Relaxed point defects in AuI3 (P21/c)

Each is one defect in a periodic cell, named by the atoms that it adds and removes. Nearby atoms may have rearranged, and its site needn't be the most stable one. Unless it was free, the lattice is the bulk crystal's, which may come from another functional.

One I vacancy (Au24I71, net moment 1 μB), relaxed in r2SCAN+rVV10:
95
Lattice="10.0323 0 7.4524 31.7024 0 7.4088 20.0647 21.9697 14.9047" pbc="T T T"
I 14.577 0.494 5.497
I 21.696 0.492 5.549
I 11.017 1.388 5.789
I 18.219 1.395 5.812
Au 11.873 6.296 5.93
I 13.287 4.05 5.969
I 9.551 5.052 6.01
I 15.589 2.297 9.339
I 22.808 2.319 9.331
I 30.021 2.328 9.341
Au 14.613 11.761 9.273
Au 17.799 0.794 9.413
Au 25.046 0.835 9.359
Au 32.218 0.797 9.376
I 15.956 9.511 9.539
Au 24.102 4.633 9.64
Au 31.352 4.623 9.621
Au 16.891 4.605 9.651
I 14.553 5.826 9.733
I 21.767 5.858 9.717
I 29.028 5.866 9.704
I 18.261 6.871 9.722
I 25.485 6.893 9.702
I 19.096 3.116 9.819
I 33.534 3.11 9.787
I 26.311 3.156 9.822
I 19.156 15.065 12.594
I 21.439 12.353 12.852
I 28.647 12.488 12.863
I 39.07 0.495 12.972
I 32.314 11.504 13.042
I 20.578 8.6 13.093
I 35.037 8.644 13.066
I 27.809 8.686 13.083
Au 22.785 10.105 13.149
Au 30.009 10.234 13.115
I 17.873 11.44 13.102
I 25.066 11.411 13.102
I 35.372 1.401 13.185
I 37.685 4.049 13.402
I 30.541 4.13 13.415
I 26.833 5.113 13.446
I 33.979 5.124 13.426
Au 36.329 6.324 13.355
Au 29.143 6.385 13.362
I 38.539 7.812 13.541
I 31.317 7.907 13.518
I 24.095 7.797 13.564
I 30.594 14.077 16.171
I 23.366 14.1 16.328
I 37.786 14.091 16.307
I 27.925 16.806 16.255
I 24.191 17.835 16.296
I 31.43 17.827 16.303
Au 32.796 15.561 16.405
I 35.126 16.792 16.353
Au 25.576 15.567 16.454
I 26.448 20.538 16.581
I 29.585 10.452 16.743
I 44.018 10.477 16.723
Au 31.872 11.754 16.661
Au 39.105 11.769 16.667
I 41.307 13.29 16.686
I 36.823 10.458 16.755
I 26.87 13.249 16.827
I 34.088 13.255 16.755
I 22.865 21.455 16.778
I 40.48 9.539 16.939
I 33.235 9.524 16.967
I 42.782 6.877 17.127
I 35.629 18.938 19.546
I 42.771 18.789 19.904
I 47.333 16.107 20.037
I 28.372 18.822 20.026
I 43.608 15.093 20.104
I 32.902 16.053 20.095
Au 30.58 17.314 20.145
Au 45 17.337 20.111
I 45.919 12.385 20.31
Au 36.928 21.132 20.335
I 36.266 15.077 20.351
I 31.912 19.61 20.426
I 46.286 19.657 20.383
Au 29.707 21.13 20.405
Au 44.038 21.14 20.362
Au 47.284 10.144 20.579
I 39.059 19.539 20.757
Au 37.386 17.413 21.002
I 52.334 16.826 23.787
Au 50.015 15.586 23.869
I 48.637 17.839 23.917
I 43.771 20.56 23.947
I 50.91 20.533 24.02
I 47.432 21.551 24.168
I 40.16 21.473 24.293
